Relaxed structures: Pt4Au

In Pt4Au, every Au atom was replaced by Pd, Cd or Hg. Each began in the structure of Pt4Au, and the atoms and the lattice relaxed within its symmetry.

Pt4Au (R-3m), relaxed in r2SCAN (our DFT code):
{"group": "R-3m", "cell": {"a": 2.79, "c": 34.925}, "sites": [["Au", "3a", 0, 0, 0], ["Pt", "6c", 0, 0, 0.1993], ["Pt", "6c", 0, 0, 0.4018]]}

Pt4Au (R-3m), relaxed in PBEsol (our DFT code):
{"group": "R-3m", "cell": {"a": 2.778, "c": 34.569}, "sites": [["Au", "3a", 0, 0, 0], ["Pt", "6c", 0, 0, 0.1993], ["Pt", "6c", 0, 0, 0.4017]]}

Pt4Au (R-3m), relaxed in LDA (VASP):
{"group": "R-3m", "cell": {"a": 2.765, "c": 34.407}, "sites": [["Au", "3a", 0, 0, 0], ["Pt", "6c", 0, 0, 0.1994], ["Pt", "6c", 0, 0, 0.4016]]}

Pt4Au (R-3m), relaxed in OFR2 (VASP):
{"group": "R-3m", "cell": {"a": 2.782, "c": 34.687}, "sites": [["Au", "3a", 0, 0, 0], ["Pt", "6c", 0, 0, 0.1993], ["Pt", "6c", 0, 0, 0.4017]]}

Pt4Au (R-3m), relaxed in r2SCAN+D3(BJ)-ATM (our DFT code):
{"group": "R-3m", "cell": {"a": 2.786, "c": 34.815}, "sites": [["Au", "3a", 0, 0, 0], ["Pt", "6c", 0, 0, 0.1993], ["Pt", "6c", 0, 0, 0.4018]]}

Pt4Au (R-3m), relaxed in HSE06 (our DFT code):
{"group": "R-3m", "cell": {"a": 2.769, "c": 35.186}, "sites": [["Au", "3a", 0, 0, 0], ["Pt", "6c", 0, 0, 0.1993], ["Pt", "6c", 0, 0, 0.4018]]}

Pt4Pd (R-3m), relaxed in r2SCAN (our DFT code):
{"group": "R-3m", "cell": {"a": 2.772, "c": 34.254}, "sites": [["Pd", "3a", 0, 0, 0], ["Pt", "6c", 0, 0, 0.2001], ["Pt", "6c", 0, 0, 0.3993]]}

Pt4Pd (R-3m), relaxed in PBEsol (our DFT code):
{"group": "R-3m", "cell": {"a": 2.759, "c": 33.96}, "sites": [["Pd", "3a", 0, 0, 0], ["Pt", "6c", 0, 0, 0.2002], ["Pt", "6c", 0, 0, 0.3993]]}

Pt4Pd (R-3m), relaxed in OFR2 (VASP):
{"group": "R-3m", "cell": {"a": 2.763, "c": 34.046}, "sites": [["Pd", "3a", 0, 0, 0], ["Pt", "6c", 0, 0, 0.2002], ["Pt", "6c", 0, 0, 0.3992]]}

Pt4Pd (R-3m), relaxed in r2SCAN+D3(BJ)-ATM (our DFT code):
{"group": "R-3m", "cell": {"a": 2.767, "c": 34.179}, "sites": [["Pd", "3a", 0, 0, 0], ["Pt", "6c", 0, 0, 0.2002], ["Pt", "6c", 0, 0, 0.3993]]}

Pt4Pd (R-3m), relaxed in HSE06 (our DFT code):
{"group": "R-3m", "cell": {"a": 2.752, "c": 34.428}, "sites": [["Pd", "3a", 0, 0, 0], ["Pt", "6c", 0, 0, 0.2002], ["Pt", "6c", 0, 0, 0.3993]]}

Pt4Pd (R-3m), relaxed in LDA (SIESTA):
{"group": "R-3m", "cell": {"a": 2.736, "c": 33.633}, "sites": [["Pd", "3a", 0, 0, 0], ["Pt", "6c", 0, 0, 0.2002], ["Pt", "6c", 0, 0, 0.3992]]}

Pt4Cd (R-3m), relaxed in PBEsol (our DFT code):
{"group": "R-3m", "cell": {"a": 2.805, "c": 34.328}, "sites": [["Cd", "3a", 0, 0, 0], ["Pt", "6c", 0, 0, 0.1994], ["Pt", "6c", 0, 0, 0.4009]]}

Pt4Cd (R-3m), relaxed in LDA (VASP):
{"group": "R-3m", "cell": {"a": 2.79, "c": 34.216}, "sites": [["Cd", "3a", 0, 0, 0], ["Pt", "6c", 0, 0, 0.1994], ["Pt", "6c", 0, 0, 0.401]]}

Pt4Cd (R-3m), relaxed in OFR2 (VASP):
{"group": "R-3m", "cell": {"a": 2.812, "c": 34.391}, "sites": [["Cd", "3a", 0, 0, 0], ["Pt", "6c", 0, 0, 0.1994], ["Pt", "6c", 0, 0, 0.401]]}

Pt4Cd (R-3m), relaxed in r2SCAN+D3(BJ)-ATM (our DFT code):
{"group": "R-3m", "cell": {"a": 2.818, "c": 34.421}, "sites": [["Cd", "3a", 0, 0, 0], ["Pt", "6c", 0, 0, 0.1995], ["Pt", "6c", 0, 0, 0.4007]]}

Pt4Cd (R-3m), relaxed in HSE06 (our DFT code):
{"group": "R-3m", "cell": {"a": 2.816, "c": 34.467}, "sites": [["Cd", "3a", 0, 0, 0], ["Pt", "6c", 0, 0, 0.1996], ["Pt", "6c", 0, 0, 0.4006]]}

Pt4Hg (R-3m), relaxed in r2SCAN (our DFT code):
{"group": "R-3m", "cell": {"a": 2.858, "c": 34.312}, "sites": [["Hg", "3a", 0, 0, 0], ["Pt", "6c", 0, 0, 0.199], ["Pt", "6c", 0, 0, 0.4025]]}

Pt4Hg (R-3m), relaxed in PBEsol (our DFT code):
{"group": "R-3m", "cell": {"a": 2.833, "c": 34.221}, "sites": [["Hg", "3a", 0, 0, 0], ["Pt", "6c", 0, 0, 0.199], ["Pt", "6c", 0, 0, 0.4025]]}

Pt4Hg (R-3m), relaxed in OFR2 (VASP):
{"group": "R-3m", "cell": {"a": 2.845, "c": 34.263}, "sites": [["Hg", "3a", 0, 0, 0], ["Pt", "6c", 0, 0, 0.1989], ["Pt", "6c", 0, 0, 0.4027]]}

Pt4Hg (R-3m), relaxed in r2SCAN+D3(BJ)-ATM (our DFT code):
{"group": "R-3m", "cell": {"a": 2.851, "c": 34.258}, "sites": [["Hg", "3a", 0, 0, 0], ["Pt", "6c", 0, 0, 0.199], ["Pt", "6c", 0, 0, 0.4024]]}

Pt4Hg (R-3m), relaxed in HSE06 (our DFT code):
{"group": "R-3m", "cell": {"a": 2.842, "c": 34.358}, "sites": [["Hg", "3a", 0, 0, 0], ["Pt", "6c", 0, 0, 0.1991], ["Pt", "6c", 0, 0, 0.4021]]}

Pt4Hg (R-3m), relaxed in LDA (SIESTA):
{"group": "R-3m", "cell": {"a": 2.804, "c": 34.123}, "sites": [["Hg", "3a", 0, 0, 0], ["Pt", "6c", 0, 0, 0.1989], ["Pt", "6c", 0, 0, 0.4028]]}
